Relaxed structures from a DFT study of the aqueous equilibrium [Bi(H2O)8]³⁺ + C6H4O2²⁻ ⇌ [Bi(C6H4O2)(H2O)3]⁺ + 5 H2O; ligand, in any protonation state: catecholate

They can include metastable forms and fragments. Learned potentials proposed many of the starting structures.

A dissolved species (1 Bi, 6 C, 12 H and 6 O atoms, charge +1, singlet), relaxed in B3LYP-D4 in a continuum of water:
25
pbc="F F F"
Bi 1.78 -0.293 -0.067
O -0.043 -0.05 -1.25
C -1.134 0.261 -0.516
C -2.392 0.461 -1.097
C -3.494 0.786 -0.294
C -3.343 0.909 1.091
C -2.089 0.707 1.684
C -0.982 0.383 0.892
O 0.245 0.175 1.418
H -2.495 0.363 -2.18
H -4.472 0.943 -0.758
H -4.202 1.162 1.719
H -1.956 0.798 2.765
O 0.997 -2.644 0.05
O 1.955 2.236 -0.286
O 2.763 -1.219 2.245
O 2.429 -0.971 -2.565
H 0.395 -2.847 -0.687
H 1.723 -3.287 -0.022
H 2.625 2.504 -0.937
H 1.118 2.604 -0.618
H 2.121 -1.054 2.955
H 3.557 -0.726 2.511
H 1.702 -0.736 -3.164
H 3.192 -0.465 -2.889

A dissolved species (1 Bi, 6 C, 10 H and 5 O atoms, charge +1, singlet), relaxed in B3LYP-D4 in a continuum of water:
22
pbc="F F F"
Bi 2.161 -0.464 -0.144
O 0.296 -0.303 0.919
C -0.744 0.1 0.148
C -2.032 0.254 0.672
C -3.081 0.67 -0.16
C -2.843 0.931 -1.513
C -1.556 0.781 -2.046
C -0.501 0.367 -1.225
O 0.76 0.209 -1.686
H -2.201 0.045 1.731
H -4.084 0.787 0.257
H -3.661 1.255 -2.163
H -1.356 0.982 -3.102
O 2.41 1.935 0.505
O 1.407 -2.829 -0.426
O 2.659 -1.208 2.263
H 1.653 2.228 1.042
H 3.195 2.094 1.057
H 1.579 -3.177 -1.318
H 0.445 -2.903 -0.301
H 1.988 -0.888 2.89
H 3.506 -0.867 2.598

A dissolved species (1 Bi, 6 C, 8 H and 4 O atoms, charge +1, singlet), relaxed in B3LYP-D4 in a continuum of water:
19
pbc="F F F"
Bi -0.253 -1.494 2.204
O 0.537 -1.63 0.221
C 0.363 -0.48 -0.485
C 0.805 -0.354 -1.805
C 0.603 0.847 -2.497
C -0.037 1.922 -1.87
C -0.482 1.805 -0.548
C -0.285 0.61 0.15
O -0.702 0.455 1.436
H 1.302 -1.203 -2.28
H 0.951 0.939 -3.529
H -0.193 2.86 -2.41
H -0.983 2.635 -0.044
O 1.998 -0.601 2.716
O -2.314 -2.263 1.078
H 2.234 0.139 2.129
H 2.074 -0.251 3.621
H -3.11 -2.198 1.634
H -2.508 -1.739 0.28

A dissolved species (1 Bi, 6 C, 12 H and 6 O atoms, charge +1, singlet), relaxed in B3LYP-D4 in a continuum of water:
25
pbc="F F F"
Bi -1.682 -0.009 -0.648
O -0.457 0.257 1.142
C 0.858 0.014 0.946
C 1.801 0.148 1.971
C 3.155 -0.117 1.721
C 3.569 -0.515 0.445
C 2.633 -0.649 -0.589
C 1.279 -0.387 -0.351
O 0.342 -0.495 -1.318
H 1.463 0.46 2.962
H 3.883 -0.01 2.529
H 4.624 -0.722 0.249
H 2.942 -0.958 -1.591
O -3.305 0.978 1.222
O -1.736 -2.445 0.056
O -1.051 2.369 -0.983
O -1.724 0.38 -3.304
H -0.996 2.846 -0.137
H -2.345 -0.223 -3.743
H -1.122 -2.61 0.792
H -4.105 0.44 1.335
H -2.609 -2.716 0.388
H -2.866 0.958 2.088
H -0.853 0.144 -3.664
H -1.7 2.858 -1.517

A dissolved species (1 Bi, 6 C, 14 H and 7 O atoms, charge +1, singlet), relaxed in B3LYP-D4 in a continuum of water:
28
pbc="F F F"
Bi -0.547 -0.654 -1.257
O 0.024 1.346 -0.526
C 0.556 1.34 0.713
C 0.998 2.51 1.344
C 1.545 2.454 2.633
C 1.653 1.228 3.298
C 1.215 0.051 2.677
C 0.667 0.094 1.39
O 0.235 -1.017 0.755
H 0.909 3.461 0.812
H 1.886 3.374 3.115
H 2.08 1.182 4.303
H 1.294 -0.915 3.184
O -2.712 0.142 -0.204
O 0.567 -3.122 -1.565
O -1.974 -2.871 -0.383
O 1.826 -0.442 -2.083
O -1.068 1.071 -3.256
H -2.79 1.109 -0.266
H -3.507 -0.211 -0.638
H -0.172 -3.572 -1.116
H 1.329 -3.24 -0.975
H -2.851 -2.963 -0.788
H -2.145 -2.803 0.571
H 2.039 0.483 -2.292
H 1.987 -0.938 -2.903
H -1.949 0.928 -3.64
H -1.096 1.975 -2.902

A dissolved species (1 Bi, 6 C, 12 H and 6 O atoms, charge +1, singlet), relaxed in B3LYP-D4 in a continuum of water:
25
pbc="F F F"
Bi -1.458 1.069 -0.626
O -0.791 -0.913 -1.356
C 0.289 -1.377 -0.697
C 0.898 -2.599 -1.009
C 2.019 -3.035 -0.29
C 2.539 -2.252 0.746
C 1.94 -1.027 1.069
C 0.822 -0.584 0.356
O 0.219 0.597 0.643
H 0.481 -3.202 -1.82
H 2.484 -3.991 -0.544
H 3.414 -2.591 1.308
H 2.334 -0.402 1.875
O -2.295 2.093 1.64
O -0.297 3.434 -0.302
O 0.142 1.667 -2.505
O -2.88 -0.571 0.687
H -1.75 2.862 1.875
H 0.337 3.396 0.433
H 0.83 0.99 -2.62
H -3.001 -1.39 0.178
H -3.776 -0.251 0.885
H -0.93 4.128 -0.051
H -2.18 1.471 2.377
H 0.612 2.48 -2.252

A dissolved species (1 Bi, 6 C, 8 H and 4 O atoms, charge +1, singlet), relaxed in B3LYP-D4 in a continuum of water:
19
pbc="F F F"
Bi -1.072 0.941 -2.139
O -0.83 -1.111 -1.451
C 0.053 -1.23 -0.435
C 0.278 -2.441 0.231
C 1.214 -2.501 1.27
C 1.927 -1.356 1.648
C 1.706 -0.139 0.992
C 0.769 -0.07 -0.044
O 0.505 1.09 -0.696
H -0.285 -3.327 -0.075
H 1.385 -3.449 1.786
H 2.656 -1.407 2.46
H 2.25 0.764 1.278
O -2.742 1.026 -0.428
O -1.105 3.394 -1.507
H -2.759 1.88 0.043
H -0.372 3.616 -0.908
H -2.587 0.345 0.253
H -0.992 3.976 -2.279

A dissolved species (1 Bi, 6 C, 14 H and 7 O atoms, charge +1, singlet), relaxed in B3LYP-D4 in a continuum of water:
28
pbc="F F F"
Bi 1.311 0.24 -0.878
O -0.839 0.687 -1.078
C -1.577 0.294 -0.02
C -2.959 0.509 0.049
C -3.687 0.082 1.169
C -3.035 -0.561 2.226
C -1.651 -0.782 2.169
C -0.915 -0.36 1.056
O 0.418 -0.552 0.961
H -3.456 1.013 -0.784
H -4.765 0.257 1.211
H -3.599 -0.894 3.101
H -1.128 -1.282 2.988
O 3.188 0.811 1.061
O 1.006 1.542 -3.207
O 2.708 -2.067 -0.401
O 1.2 2.6 0.02
O 0.513 -1.743 -2.232
H 4.08 0.529 0.804
H 2.979 0.281 1.848
H 0.055 1.64 -3.378
H 1.338 1.012 -3.95
H 3.666 -1.915 -0.417
H 2.518 -2.348 0.509
H 0.32 2.802 0.38
H 1.809 2.629 0.779
H -0.443 -1.89 -2.126
H 0.945 -2.533 -1.862

A dissolved species (1 Bi, 6 C, 14 H and 7 O atoms, charge +1, singlet), relaxed in B3LYP-D4 in a continuum of water:
28
pbc="F F F"
Bi 1.32 0.251 -0.869
O -0.83 0.698 -1.075
C -1.571 0.301 -0.021
C -2.954 0.512 0.043
C -3.685 0.081 1.159
C -3.036 -0.562 2.217
C -1.651 -0.779 2.166
C -0.912 -0.353 1.056
O 0.423 -0.541 0.967
H -3.448 1.017 -0.792
H -4.764 0.253 1.196
H -3.603 -0.899 3.089
H -1.13 -1.28 2.985
O 3.21 0.786 1.044
O 1.014 1.55 -3.201
O 2.701 -2.077 -0.408
O 1.188 2.616 0.015
O 0.52 -1.737 -2.217
H 4.042 0.324 0.852
H 2.9 0.396 1.878
H 0.064 1.621 -3.389
H 1.375 1.035 -3.941
H 3.662 -1.952 -0.46
H 2.536 -2.351 0.509
H 0.298 2.81 0.355
H 1.784 2.696 0.779
H -0.429 -1.902 -2.09
H 0.977 -2.513 -1.849

A dissolved species with 12 outer waters (1 Bi, 6 C, 38 H and 19 O atoms, charge +1, singlet), relaxed in B3LYP-D4 in a continuum of water:
64
pbc="F F F"
Bi 0.48 -0.183 0.426
O -1.754 -0.01 0.113
C -2.496 -0.186 1.234
C -3.869 0.074 1.266
C -4.597 -0.142 2.444
C -3.951 -0.618 3.59
C -2.574 -0.879 3.566
C -1.84 -0.667 2.394
O -0.51 -0.911 2.321
H -4.358 0.444 0.361
H -5.67 0.063 2.462
H -4.516 -0.786 4.51
H -2.056 -1.25 4.454
O 2.523 0.108 2.033
O 0.593 1.49 -1.629
O 1.506 -2.677 0.546
O 0.139 1.937 1.504
O 0.097 -1.893 -1.667
H 3.182 -0.551 1.711
H 2.229 -0.148 2.943
H -0.344 1.751 -1.813
H 0.9 0.914 -2.372
H 2.469 -2.479 0.598
H 1.237 -3.068 1.411
H -0.485 2.576 1.061
H 1.013 2.406 1.604
H -0.867 -2.003 -1.838
H 0.408 -2.658 -1.149
O 1.707 -0.382 -3.239
H 1.141 -1.077 -2.835
H 1.709 -0.529 -4.213
O 2.671 2.842 1.729
H 2.857 2.915 0.764
H 2.843 1.894 1.922
O -2.079 1.977 -1.664
H -2.091 1.245 -0.996
H -2.596 1.624 -2.425
O 3.874 0.067 -1.578
H 3.155 -0.164 -2.211
H 3.675 0.995 -1.328
O -1.581 3.693 0.395
H -1.853 3.265 -0.448
H -1.134 4.512 0.135
O 0.368 -3.409 2.934
H -0.331 -4.067 2.807
H -0.069 -2.533 2.795
O 2.959 2.684 -1.002
H 2.043 2.431 -1.272
H 3.225 3.403 -1.594
O -2.594 -1.534 -1.948
H -3.248 -2.188 -1.661
H -2.396 -0.979 -1.149
O -3.469 0.53 -3.584
H -3.045 0.463 -4.453
H -3.198 -0.287 -3.102
O 1.217 -0.441 4.354
H 1.035 0.395 4.808
H 0.461 -0.571 3.729
O 4.027 -1.59 0.54
H 4.027 -1 -0.264
H 4.924 -1.947 0.624
O 1.791 -0.689 -5.983
H 2.173 -1.534 -6.27
H 0.915 -0.667 -6.4

A dissolved species with 12 outer waters (1 Bi, 6 C, 34 H and 17 O atoms, charge +1, singlet), relaxed in B3LYP-D4 in a continuum of water:
58
pbc="F F F"
Bi 1.279 -0.857 -0.715
O -0.73 -0.484 0.093
C -1.51 0.34 -0.651
C -2.769 0.751 -0.202
C -3.543 1.614 -0.992
C -3.058 2.062 -2.224
C -1.796 1.655 -2.676
C -1.015 0.797 -1.895
O 0.225 0.398 -2.266
H -3.131 0.389 0.763
H -4.526 1.932 -0.637
H -3.66 2.734 -2.84
H -1.401 2.004 -3.633
O 1.826 1.29 0.231
O 0.3 -2.974 -1.424
O 1.384 -1.845 1.561
H 1.032 1.862 0.427
H 2.355 1.275 1.07
H 0.121 -3.03 -2.407
H -0.564 -3.111 -0.953
H 0.783 -1.31 2.15
H 2.306 -1.71 1.925
O -0.141 -3.115 -4.054
H 0.069 -2.212 -4.409
H 0.487 -3.714 -4.485
O 0.318 -0.545 -4.802
H 1.195 -0.357 -5.169
H 0.325 -0.147 -3.895
O 0.532 2.071 3.402
H 0.272 2.544 2.585
H 0.099 1.19 3.302
O 3.03 1.364 2.665
H 2.162 1.657 3.061
H 3.657 2.086 2.823
O -1.797 -2.531 3.952
H -1.295 -3.18 3.407
H -2.725 -2.654 3.7
O -0.248 2.929 0.781
H -0.145 3.565 0.024
H -1.077 2.456 0.6
O 3.804 -1.248 2.509
H 4.013 -1.629 3.375
H 3.602 -0.297 2.68
O 0.138 4.478 -1.402
H 0.686 5.262 -1.243
H 0.702 3.874 -1.95
O -0.226 -4.02 2.223
H 0.509 -3.409 1.987
H 0.162 -4.904 2.294
O -0.514 -0.395 2.8
H -0.819 -0.338 1.865
H -1.076 -1.079 3.238
O -1.874 -3.026 0.193
H -1.621 -2.084 0.306
H -1.407 -3.485 0.925
O 1.618 2.682 -2.866
H 1.178 1.821 -2.658
H 2.5 2.61 -2.471

A dissolved species with 12 outer waters (1 Bi, 6 C, 40 H and 20 O atoms, charge +1, singlet), relaxed in B3LYP-D4 in a continuum of water:
67
pbc="F F F"
Bi 0.324 0.056 -0.394
O -1.889 -0.249 -0.777
C -2.582 -0.794 0.237
C -3.975 -0.935 0.207
C -4.655 -1.498 1.299
C -3.943 -1.925 2.426
C -2.547 -1.798 2.462
C -1.863 -1.24 1.377
O -0.517 -1.109 1.368
H -4.521 -0.596 -0.677
H -5.742 -1.602 1.262
H -4.47 -2.361 3.278
H -1.975 -2.13 3.332
O 2.068 0.923 1.504
O -0.142 1.824 -2.318
O 2.185 -1.913 -0.102
O -0.573 1.935 0.851
O 0.051 -1.569 -2.427
H 2.949 0.52 1.332
H 1.733 0.552 2.355
H -1.115 1.977 -2.345
H 0.066 1.362 -3.166
H 3.008 -1.5 0.233
H 1.864 -2.536 0.6
H -1.464 2.334 0.623
H 0.074 2.674 0.922
H -0.717 -2.148 -2.299
H 0.846 -2.157 -2.564
O 2.968 0.829 -1.628
H 2.76 1.787 -1.726
H 3.07 0.462 -2.535
O -4.53 1.663 2.211
H -4.084 1.665 3.072
H -4.547 0.725 1.947
O 4.291 -0.209 0.425
H 4.013 0.245 -0.414
H 5.254 -0.134 0.495
O 1.662 3.531 1.032
H 1.993 2.648 1.336
H 1.877 4.167 1.73
O -2.882 1.791 -2.094
H -2.638 0.925 -1.658
H -3.503 1.581 -2.806
O 3.07 -0.447 -4.074
H 2.184 -0.186 -4.42
H 3.706 -0.266 -4.782
O 0.927 -3.401 1.78
H 1.357 -3.265 2.655
H 0.302 -2.642 1.705
O 2.408 -2.799 -2.676
H 2.511 -2.55 -1.727
H 2.793 -2.051 -3.183
O 0.781 -0.32 3.568
H 0.183 -0.623 2.832
H 0.23 0.199 4.171
O 2.027 3.441 -1.726
H 1.953 3.598 -0.759
H 1.167 3.029 -1.966
O -2.947 3.013 0.366
H -3.14 2.656 -0.529
H -3.547 2.536 0.986
O 0.438 0.197 -4.45
H -0.109 0.157 -5.249
H 0.137 -0.54 -3.866
O 2.08 -2.65 4.22
H 1.61 -1.786 4.134
H 1.695 -3.072 5.002
